Relaxed structures from a DFT study of N2 adsorbed on Si/Ti-terminated C54-TiSi2(131) (axes a < b < c)

They can include metastable forms and reference structures, such as a clean host or a free molecule. Learned potentials proposed many of the starting structures, and made any amorphous part.

A slab (N2Si48Ti24), relaxed in rev-vdW-DF2 with the first 36 atoms held:
74
Lattice="11.2998 0 0 -0.3276 9.7828 0 0 0 25" pbc="T T F"
Ti 2.534 0.134 6.02
Si -0.004 1.211 6
Si 8.731 2.317 6.04
Ti 6.192 3.394 6.02
Si 3.653 4.472 6
Si 1.088 5.578 6.04
Ti 9.849 6.655 6.02
Si 7.311 7.733 6
Si 4.746 8.839 6.04
Si 6.667 0.95 6.575
Si 4.103 2.057 6.615
Ti 1.564 3.134 6.596
Si 10.325 4.211 6.575
Si 7.76 5.317 6.615
Ti 5.221 6.395 6.596
Si 2.682 7.472 6.575
Si 0.117 8.578 6.615
Ti 8.879 9.656 6.596
Si 4.083 0.167 8.302
Si 1.518 1.274 8.342
Ti 10.279 2.351 8.322
Si 7.74 3.428 8.302
Si 5.175 4.535 8.342
Ti 2.636 5.612 8.322
Si 0.098 6.689 8.302
Si 8.832 7.796 8.342
Ti 6.294 8.873 8.322
Si 8.189 1.013 8.918
Ti 5.651 2.09 8.898
Si 3.112 3.168 8.878
Si 0.547 4.274 8.918
Ti 9.308 5.351 8.898
Si 6.769 6.428 8.878
Si 4.204 7.535 8.918
Ti 1.666 8.612 8.898
Si 10.427 9.69 8.878
Si 0.514 2.402 10.625
Si 4.176 5.643 10.636
Ti 10.351 7.848 10.64
Si 7.843 8.918 10.617
Si 5.597 0.254 10.701
Ti 3.046 1.322 10.684
Si 9.253 3.519 10.683
Ti 6.698 4.59 10.681
Si 1.636 6.776 10.675
Ti 5.777 7.552 11.139
Si 0.929 0.014 11.243
Ti 9.731 1.048 11.204
Si 7.222 2.15 11.183
Ti 2.083 4.305 11.236
Si 10.889 5.409 11.186
Si 3.232 8.657 11.213
Si 4.597 3.25 11.327
Si 8.274 6.518 11.257
Si 0.582 7.819 12.768
Ti 7.157 0.283 12.883
Si 4.678 1.235 12.947
Ti 10.789 3.542 12.897
Si 8.327 4.537 12.898
Si 1.959 2.454 12.954
Si 5.618 5.759 12.963
Si 9.308 8.999 12.973
Ti 3.126 6.9 13.06
Ti 9.843 6.52 13.443
Si 7.348 7.54 13.443
Si 11.233 1.055 13.478
Si 8.736 2.117 13.531
Ti 6.188 3.265 13.458
Si 3.645 4.286 13.502
Si 1.036 5.422 13.515
Si 5.025 8.463 13.499
Ti 2.166 9.723 13.549
N 2.699 7.959 14.717
N 2.329 8.825 15.44

A slab (N2Si48Ti24), relaxed in rev-vdW-DF2 with the first 36 atoms held:
74
Lattice="11.2998 0 0 -0.3276 9.7828 0 0 0 25" pbc="T T F"
Ti 2.534 0.134 6.02
Si -0.004 1.211 6
Si 8.731 2.317 6.04
Ti 6.192 3.394 6.02
Si 3.653 4.472 6
Si 1.088 5.578 6.04
Ti 9.849 6.655 6.02
Si 7.311 7.733 6
Si 4.746 8.839 6.04
Si 6.667 0.95 6.575
Si 4.103 2.057 6.615
Ti 1.564 3.134 6.596
Si 10.325 4.211 6.575
Si 7.76 5.317 6.615
Ti 5.221 6.395 6.596
Si 2.682 7.472 6.575
Si 0.117 8.578 6.615
Ti 8.879 9.656 6.596
Si 4.083 0.167 8.302
Si 1.518 1.274 8.342
Ti 10.279 2.351 8.322
Si 7.74 3.428 8.302
Si 5.175 4.535 8.342
Ti 2.636 5.612 8.322
Si 0.098 6.689 8.302
Si 8.832 7.796 8.342
Ti 6.294 8.873 8.322
Si 8.189 1.013 8.918
Ti 5.651 2.09 8.898
Si 3.112 3.168 8.878
Si 0.547 4.274 8.918
Ti 9.308 5.351 8.898
Si 6.769 6.428 8.878
Si 4.204 7.535 8.918
Ti 1.666 8.612 8.898
Si 10.427 9.69 8.878
Si 0.516 2.391 10.623
Si 4.173 5.653 10.629
Si 7.831 8.911 10.625
Si 5.602 0.26 10.683
Ti 3.045 1.329 10.684
Si 9.262 3.521 10.685
Ti 6.703 4.593 10.69
Si 1.618 6.782 10.679
Ti 10.361 7.851 10.68
Ti 9.735 1.039 11.197
Si 7.234 2.148 11.184
Ti 2.087 4.303 11.201
Si 10.886 5.408 11.181
Ti 5.748 7.566 11.204
Si 3.244 8.669 11.181
Si 0.952 0.001 11.282
Si 4.605 3.264 11.29
Si 8.268 6.523 11.287
Ti 7.133 0.281 12.893
Si 4.683 1.279 12.901
Ti 10.794 3.546 12.889
Si 8.343 4.548 12.927
Ti 3.147 6.806 12.889
Si 0.7 7.806 12.899
Si 1.971 2.468 12.964
Si 5.632 5.734 12.968
Si 9.288 8.989 12.958
Ti 2.555 0.002 13.452
Si 11.251 1.056 13.487
Si 8.755 2.112 13.501
Ti 6.21 3.268 13.482
Si 3.607 4.322 13.483
Si 1.113 5.367 13.518
Ti 9.876 6.525 13.452
Si 7.275 7.571 13.503
Si 4.765 8.622 13.522
N 6.446 3.863 15.521
N 6.551 4.139 16.597

A slab (N2Si48Ti24), relaxed in rev-vdW-DF2 with the first 36 atoms held:
74
Lattice="11.2998 0 0 -0.3276 9.7828 0 0 0 25" pbc="T T F"
Ti 2.534 0.134 6.02
Si -0.004 1.211 6
Si 8.731 2.317 6.04
Ti 6.192 3.394 6.02
Si 3.653 4.472 6
Si 1.088 5.578 6.04
Ti 9.849 6.655 6.02
Si 7.311 7.733 6
Si 4.746 8.839 6.04
Si 6.667 0.95 6.575
Si 4.103 2.057 6.615
Ti 1.564 3.134 6.596
Si 10.325 4.211 6.575
Si 7.76 5.317 6.615
Ti 5.221 6.395 6.596
Si 2.682 7.472 6.575
Si 0.117 8.578 6.615
Ti 8.879 9.656 6.596
Si 4.083 0.167 8.302
Si 1.518 1.274 8.342
Ti 10.279 2.351 8.322
Si 7.74 3.428 8.302
Si 5.175 4.535 8.342
Ti 2.636 5.612 8.322
Si 0.098 6.689 8.302
Si 8.832 7.796 8.342
Ti 6.294 8.873 8.322
Si 8.189 1.013 8.918
Ti 5.651 2.09 8.898
Si 3.112 3.168 8.878
Si 0.547 4.274 8.918
Ti 9.308 5.351 8.898
Si 6.769 6.428 8.878
Si 4.204 7.535 8.918
Ti 1.666 8.612 8.898
Si 10.427 9.69 8.878
Si 0.517 2.397 10.623
Si 4.177 5.653 10.617
Si 5.597 0.262 10.702
Ti 3.043 1.335 10.678
Si 9.263 3.508 10.675
Ti 6.703 4.577 10.682
Si 1.611 6.777 10.677
Ti 10.368 7.851 10.666
Si 7.829 8.918 10.653
Ti 9.742 1.038 11.183
Si 7.221 2.125 11.184
Ti 2.087 4.307 11.207
Si 10.881 5.409 11.177
Ti 5.744 7.563 11.239
Si 3.234 8.671 11.177
Si 0.95 0.006 11.271
Si 4.605 3.267 11.264
Si 8.278 6.516 11.261
Si 4.636 1.334 12.92
Ti 10.798 3.554 12.887
Si 8.337 4.569 12.914
Ti 3.136 6.787 12.879
Si 0.691 7.811 12.884
Ti 7.117 0.29 13.013
Si 1.97 2.482 12.966
Si 5.612 5.714 12.957
Si 9.323 9.007 12.961
Ti 2.525 0.02 13.445
Si 8.777 2.148 13.429
Ti 6.21 3.28 13.441
Ti 9.871 6.531 13.445
Si 7.369 7.495 13.41
Si 4.627 8.692 13.438
Si 11.26 1.068 13.477
Si 3.612 4.309 13.494
Si 1.097 5.377 13.524
N 7.024 0.306 15.141
N 6.989 0.323 16.26

A slab (N2Si48Ti24), relaxed in rev-vdW-DF2 with the first 36 atoms held:
74
Lattice="11.2998 0 0 -0.3276 9.7828 0 0 0 25" pbc="T T F"
Ti 2.534 0.134 6.02
Si -0.004 1.211 6
Si 8.731 2.317 6.04
Ti 6.192 3.394 6.02
Si 3.653 4.472 6
Si 1.088 5.578 6.04
Ti 9.849 6.655 6.02
Si 7.311 7.733 6
Si 4.746 8.839 6.04
Si 6.667 0.95 6.575
Si 4.103 2.057 6.615
Ti 1.564 3.134 6.596
Si 10.325 4.211 6.575
Si 7.76 5.317 6.615
Ti 5.221 6.395 6.596
Si 2.682 7.472 6.575
Si 0.117 8.578 6.615
Ti 8.879 9.656 6.596
Si 4.083 0.167 8.302
Si 1.518 1.274 8.342
Ti 10.279 2.351 8.322
Si 7.74 3.428 8.302
Si 5.175 4.535 8.342
Ti 2.636 5.612 8.322
Si 0.098 6.689 8.302
Si 8.832 7.796 8.342
Ti 6.294 8.873 8.322
Si 8.189 1.013 8.918
Ti 5.651 2.09 8.898
Si 3.112 3.168 8.878
Si 0.547 4.274 8.918
Ti 9.308 5.351 8.898
Si 6.769 6.428 8.878
Si 4.204 7.535 8.918
Ti 1.666 8.612 8.898
Si 10.427 9.69 8.878
Ti 3.046 1.313 10.648
Si 0.509 2.366 10.629
Si 4.16 5.662 10.615
Si 7.812 8.918 10.64
Si 5.603 0.243 10.659
Si 9.269 3.517 10.672
Ti 6.699 4.588 10.691
Si 1.61 6.783 10.693
Ti 10.365 7.871 10.695
Ti 9.698 1.049 11.18
Si 7.225 2.141 11.158
Si 4.576 3.277 11.216
Ti 2.081 4.305 11.202
Si 10.877 5.418 11.186
Ti 5.739 7.557 11.208
Si 3.239 8.661 11.179
Si 0.966 -0.001 11.33
Si 8.258 6.506 11.328
Si 4.626 1.304 12.77
Si 2.032 2.442 12.907
Ti 10.85 3.516 12.875
Si 8.359 4.476 12.862
Ti 3.17 6.814 12.883
Si 9.346 8.884 12.918
Si 5.639 5.747 12.968
Si 0.681 7.845 13.018
Ti 7.128 0.426 13.062
Ti 6.161 3.212 13.466
Si 3.58 4.345 13.473
Si 1.125 5.383 13.499
Ti 9.882 6.48 13.462
Si 7.29 7.566 13.501
Si 4.805 8.64 13.513
Ti 2.328 9.738 13.492
Si 9.726 1.346 13.738
Si 0.663 1.21 14.388
N 7.285 2.064 14.39
N 8.205 1.206 14.7

A slab (N2Si48Ti24), relaxed in rev-vdW-DF2 with the first 36 atoms held:
74
Lattice="11.2998 0 0 -0.3276 9.7828 0 0 0 25" pbc="T T F"
Ti 2.534 0.134 6.02
Si -0.004 1.211 6
Si 8.731 2.317 6.04
Ti 6.192 3.394 6.02
Si 3.653 4.472 6
Si 1.088 5.578 6.04
Ti 9.849 6.655 6.02
Si 7.311 7.733 6
Si 4.746 8.839 6.04
Si 6.667 0.95 6.575
Si 4.103 2.057 6.615
Ti 1.564 3.134 6.596
Si 10.325 4.211 6.575
Si 7.76 5.317 6.615
Ti 5.221 6.395 6.596
Si 2.682 7.472 6.575
Si 0.117 8.578 6.615
Ti 8.879 9.656 6.596
Si 4.083 0.167 8.302
Si 1.518 1.274 8.342
Ti 10.279 2.351 8.322
Si 7.74 3.428 8.302
Si 5.175 4.535 8.342
Ti 2.636 5.612 8.322
Si 0.098 6.689 8.302
Si 8.832 7.796 8.342
Ti 6.294 8.873 8.322
Si 8.189 1.013 8.918
Ti 5.651 2.09 8.898
Si 3.112 3.168 8.878
Si 0.547 4.274 8.918
Ti 9.308 5.351 8.898
Si 6.769 6.428 8.878
Si 4.204 7.535 8.918
Ti 1.666 8.612 8.898
Si 10.427 9.69 8.878
Si 4.184 5.663 10.622
Si 7.837 8.914 10.616
Si 5.592 0.257 10.683
Ti 3.041 1.333 10.677
Si 0.51 2.393 10.652
Si 9.274 3.509 10.683
Ti 6.696 4.592 10.652
Si 1.621 6.771 10.679
Ti 10.369 7.834 10.67
Si 7.224 2.149 11.188
Ti 2.115 4.299 11.152
Si 10.884 5.382 11.208
Ti 5.751 7.574 11.212
Si 3.236 8.677 11.18
Ti 9.721 1.034 11.266
Si 4.61 3.264 11.26
Si 8.27 6.528 11.252
Si 0.613 9.778 11.297
Si 8.217 4.59 12.801
Ti 7.127 0.258 12.882
Si 4.664 1.289 12.896
Ti 3.169 6.814 12.878
Si 0.699 7.778 12.903
Si 1.962 2.528 12.995
Ti 10.742 3.599 13.042
Si 5.639 5.747 12.98
Si 9.275 8.926 12.963
Ti 2.531 0.013 13.448
Si 0.022 0.991 13.449
Ti 6.165 3.274 13.445
Si 8.609 2.174 13.477
Si 3.65 4.305 13.453
Si 1.255 5.309 13.478
Ti 9.878 6.416 13.515
Si 7.252 7.566 13.529
Si 4.749 8.645 13.53
N 9.997 4.873 14.865
N 10.094 3.835 15.374
